Relaxed point defects in LaTe2Li (P3m1)

Each is one defect in a periodic cell, named by the atoms that it adds and removes. Nearby atoms may have rearranged, and its site needn't be the most stable one. Unless it was free, the lattice is the bulk crystal's, which may come from another functional.

La in place of one Li atom (La13Li11Te24, charge +1, atomic moments summing to 0.4 μB), relaxed in r2SCAN+rVV10:
48
Lattice="9.1953 0 -7.5014 -4.5977 7.9634 -7.5014 4.5977 7.9634 7.5014" pbc="T T T"
La 4.514 10.665 -10.622
Li 6.887 6.629 -10.495
Li 2.176 6.568 -10.441
Te 4.518 5.4 -9.382
Te 2.22 9.174 -9.211
Te 6.922 9.275 -9.201
La 6.832 4.028 -7.639
La 2.274 3.995 -7.364
La 9.278 7.89 -7.328
La -0.09 7.969 -7.325
La 2.311 11.938 -7.346
La 4.597 7.901 -7.179
La 6.946 11.991 -7.177
Te 9.198 2.663 -6.121
Te 4.686 2.782 -5.688
Te 6.97 6.507 -5.656
Te -2.455 6.664 -5.685
Te -0.114 10.648 -5.658
Te 2.216 6.628 -5.625
Te 9.233 10.546 -5.631
Te 4.594 10.615 -5.589
Te 6.972 14.728 -5.639
Li 0.003 2.662 -2.976
Li 4.596 2.653 -2.988
Li 6.925 6.745 -2.951
Li 11.535 6.66 -2.985
Li 0.078 10.562 -2.958
Li 2.364 6.687 -2.941
Li 4.583 10.615 -2.875
Li 9.12 10.655 -2.941
Li 2.291 14.511 -2.947
Te 2.33 1.282 -1.956
Te 4.712 5.334 -1.917
Te 0.024 5.367 -1.943
Te 11.447 9.302 -1.948
Te -0.036 13.161 -1.867
Te 2.313 9.274 -1.788
Te 6.901 9.322 -1.803
Te 4.557 13.25 -1.793
Te 9.271 5.439 -1.705
La 2.407 3.992 -0.123
La 4.637 7.951 0.147
La 2.302 11.933 0.15
La 9.195 8.036 0.191
Te 2.357 6.492 1.819
Te 4.601 10.608 1.839
Te 6.912 6.661 1.871
La 4.574 7.889 7.374

One interstitial Li atom (La24Li25Te48, charge +1), relaxed in r2SCAN+rVV10:
97
Lattice="0 0 15.0028 13.793 7.9634 0 0 15.9268 0" pbc="T T T"
La 2.296 4.019 0.03
La 13.755 7.941 0.03
La 4.633 15.899 0.029
La 4.6 7.971 0.123
La 9.183 7.959 0.12
La 2.296 11.933 0.108
La 6.902 11.934 0.121
La 11.483 11.948 0.108
La 9.205 15.922 0.124
La 13.789 15.935 0.123
La 6.904 19.91 0.11
La 11.485 19.897 0.123
Te 0.04 2.628 1.838
Te 2.3 6.605 1.817
Te 6.892 6.619 1.832
Te 11.515 6.648 1.815
Te 0.01 10.628 1.832
Te 4.587 10.628 1.831
Te 9.209 10.618 1.83
Te 2.297 14.645 1.838
Te 6.873 14.609 1.817
Te 11.5 14.581 1.833
Te 4.555 18.553 1.839
Te 9.179 18.582 1.833
Li 2.296 1.325 2.797
Li 2.297 6.646 4.544
Li 11.481 6.628 4.543
Li 6.906 14.589 4.543
Li 6.902 6.64 4.555
Li 4.597 10.603 4.554
Li 9.183 10.621 4.554
Li 13.685 10.68 4.587
Li 2.297 14.478 4.588
Li 11.483 14.607 4.557
Li 4.694 18.63 4.59
Li 9.204 18.581 4.556
Li 13.788 18.567 4.556
Te 2.296 17.251 5.593
Te 4.599 5.321 5.659
Te 2.296 9.29 5.664
Te 6.895 9.288 5.658
Te 11.474 9.284 5.66
Te 4.607 13.256 5.659
Te 9.195 13.27 5.666
Te 13.785 13.288 5.662
Te 6.911 17.244 5.661
Te 11.491 17.252 5.665
Te 9.189 21.23 5.663
Te 13.778 21.22 5.66
La 2.299 4.003 7.6
La 13.771 7.949 7.599
La 4.599 7.972 7.619
La 9.181 7.957 7.619
La 2.298 11.938 7.619
La 6.905 11.934 7.62
La 11.489 11.945 7.621
La 4.617 15.91 7.6
La 9.205 15.921 7.623
La 13.788 15.937 7.622
La 6.899 19.906 7.62
La 11.482 19.9 7.622
Te 0.02 2.641 9.303
Te 2.299 6.627 9.325
Te 6.889 6.629 9.33
Te 11.5 6.64 9.326
Te -0.001 10.625 9.331
Te 4.597 10.622 9.33
Te 9.202 10.61 9.331
Te 2.298 14.619 9.302
Te 6.889 14.6 9.326
Te 11.501 14.594 9.333
Te 4.578 18.566 9.303
Te 9.188 18.575 9.332
Li 2.297 6.649 12.038
Li 6.907 6.645 12.042
Li 11.475 6.624 12.038
Li 4.599 10.599 12.041
Li 9.176 10.622 12.042
Li 13.783 10.621 12.017
Li 2.295 14.589 12.016
Li 6.908 14.589 12.038
Li 11.48 14.61 12.044
Li 4.602 18.582 12.017
Li 9.209 18.583 12.044
Li 13.788 18.562 12.043
Te 2.294 1.323 13.147
Te 4.607 5.312 13.152
Te 2.297 9.297 13.176
Te 6.894 9.288 13.173
Te 11.478 9.294 13.151
Te 4.594 13.255 13.151
Te 9.201 13.266 13.176
Te 13.778 13.278 13.152
Te 6.906 17.257 13.153
Te 11.492 17.252 13.174
Te 9.183 21.226 13.176
Te 13.788 21.219 13.153

Li in place of one La atom (La23Li25Te48, charge -2), relaxed in r2SCAN+rVV10:
96
Lattice="0 0 15.0028 13.793 7.9634 0 0 15.9268 0" pbc="T T T"
La 2.257 3.883 0.106
La -0.001 7.934 0.102
La 4.597 7.959 0.115
La 9.298 7.97 0.104
La 11.535 11.846 0.104
La 2.237 12.023 0.105
La 6.874 11.953 0.103
La 4.494 15.933 0.108
La 9.195 15.921 0.114
La 6.918 19.916 0.102
La 11.556 19.986 0.104
Li 0.004 15.925 0.603
Te -0.001 2.588 1.802
Te 2.302 6.6 1.813
Te 6.924 6.65 1.812
Te 0.001 10.58 1.833
Te 4.569 10.627 1.812
Te 9.167 10.632 1.833
Te 2.244 14.625 1.803
Te 6.871 14.614 1.812
Te 11.492 14.564 1.812
Te 4.628 18.595 1.834
Te 9.226 18.59 1.812
Te 11.554 22.592 1.796
Li 0 2.652 4.47
Li 2.296 6.632 4.514
Li 6.9 6.633 4.512
Li 11.493 6.634 4.466
Li 0 10.625 4.529
Li 4.595 10.62 4.513
Li 9.204 10.611 4.529
Li 2.3 14.598 4.47
Li 6.892 14.597 4.513
Li 11.496 14.594 4.512
Li 4.589 18.574 4.531
Li 9.196 18.582 4.512
Te -0.001 5.307 5.668
Te 4.596 5.309 5.669
Te 2.299 9.288 5.667
Te 6.894 9.287 5.666
Te 11.495 9.287 5.675
Te 4.596 13.27 5.668
Te 9.194 13.272 5.667
Te 2.296 17.251 5.674
Te 6.897 17.25 5.667
Te 11.491 17.251 5.667
Te 9.194 21.233 5.669
Te 13.791 21.236 5.673
La 0 -0.001 7.626
La 2.294 3.972 7.617
La 0 7.958 7.61
La 4.596 7.963 7.616
La 9.203 7.961 7.616
La 6.892 11.945 7.611
La 11.499 11.935 7.617
La 2.295 11.952 7.616
La 4.59 15.924 7.617
La 9.196 15.924 7.615
La 6.901 19.908 7.611
La 11.497 19.914 7.617
Te 0.001 2.657 9.338
Te 2.3 6.636 9.329
Te 6.896 6.635 9.329
Te 0.002 10.608 9.319
Te 4.598 10.616 9.328
Te 9.189 10.62 9.319
Te 2.304 14.596 9.338
Te 6.899 14.598 9.329
Te 11.496 14.598 9.328
Te 4.606 18.583 9.319
Te 9.196 18.578 9.33
Te 11.492 22.56 9.337
Li -0.001 2.532 12.123
Li 2.309 6.613 12.082
Li 6.905 6.648 12.082
Li 0.002 10.608 12.075
Li 4.577 10.614 12.081
Li 9.191 10.616 12.074
Li 6.883 14.612 12.082
Li 11.483 14.577 12.081
Li 2.193 14.656 12.125
Li 4.597 18.576 12.077
Li 9.214 18.576 12.082
Li 11.599 22.618 12.122
Te 11.424 9.326 13.106
Te 0 13.188 13.108
Te 13.791 13.246 13.142
Te 4.576 13.278 13.144
Te 2.362 17.287 13.113
Te 9.213 21.241 13.142
Te 4.614 5.312 13.165
Te 2.296 9.263 13.165
Te 6.878 9.296 13.165
Te 9.174 13.276 13.164
Te 11.494 17.229 13.165
Te 6.911 17.26 13.165
